Relaxed point defects in NdRuO3 (Pnma)

Each is one defect in a periodic cell, named by the atoms that it adds and removes. Nearby atoms may have rearranged, and its site needn't be the most stable one. Unless it was free, the lattice is the bulk crystal's, which may come from another functional.

One O vacancy (Nd16O47Ru16), relaxed in r2SCAN:
79
Lattice="0 0 -10.5724 -6.0124 7.6901 -5.2862 12.0248 0 21.1448" pbc="T T T"
O -2.717 5.763 -11.152
Ru -3.009 3.848 -10.571
O -4.854 7.299 -9.612
O -1.846 4.228 -8.904
O -0.267 1.922 -8.511
Nd -3.454 5.789 -8.033
Ru 0 0.007 -7.936
O 1.846 0.384 -6.967
O -1.168 3.475 -6.271
O -2.783 5.787 -5.789
Nd 0.46 1.922 -5.462
Ru -2.999 3.852 -5.268
Nd -0.486 5.789 -5.128
O 1.158 4.236 -4.326
O -4.774 7.427 -4.294
O -1.836 4.232 -3.604
O -1.834 7.388 -3.607
O -0.28 1.922 -3.237
Nd -3.442 5.797 -2.813
Ru 0.003 0.006 -2.662
Ru 0.003 3.838 -2.662
Nd 3.466 1.922 -2.55
O 0.262 5.757 -2.064
O 1.854 0.4 -1.696
O 1.854 3.445 -1.696
O 4.793 0.399 -1.009
O -1.154 3.455 -0.977
O 3.229 5.748 -0.502
Nd 0.503 1.922 -0.195
Ru 3.027 0.212 0.019
Ru 3.027 3.633 0.019
Ru -3.002 7.682 -0.017
Ru 3.013 7.683 0.018
Nd -0.443 5.728 0.171
O 1.239 4.107 0.993
O 1.169 7.285 1
O -1.826 7.299 1.645
O 4.178 4.147 1.679
O 5.783 1.922 2.098
Nd 2.57 5.738 2.473
Ru 0 3.837 2.636
Ru 6.021 0 2.67
Ru 6.021 3.845 2.67
Nd 3.481 1.922 2.751
O 0.279 5.762 3.207
O 7.871 0.36 3.628
O 1.845 3.461 3.605
O 4.853 0.385 4.318
O 4.853 3.46 4.318
O 3.295 5.772 4.706
Nd 6.48 1.922 5.118
Ru 3.01 3.853 5.269
Ru 3.003 7.687 5.288
Nd 5.569 5.807 5.458
O 2.734 1.922 5.809
O 7.182 4.25 6.286
O 1.154 7.314 6.266
O 4.187 4.236 6.931
O 4.167 7.307 6.955
O 5.778 1.922 7.347
Nd 2.558 5.746 7.826
Ru 6.022 0.001 7.935
Ru 6.022 3.843 7.935
Nd 9.474 1.922 8.098
O 6.291 5.773 8.493
O 7.849 0.382 8.914
O 7.849 3.463 8.914
O 10.871 0.389 9.595
O 4.793 3.446 9.563
Nd 6.461 1.922 10.428
Nd 5.526 5.746 10.731
O 8.736 1.922 11.142
O 7.166 4.221 11.552
O 4.176 7.302 12.255
Nd 9.474 1.922 13.366
O 6.275 5.778 13.795
O 7.871 3.485 14.201
O 10.857 0.37 14.873
O 8.758 1.922 16.426
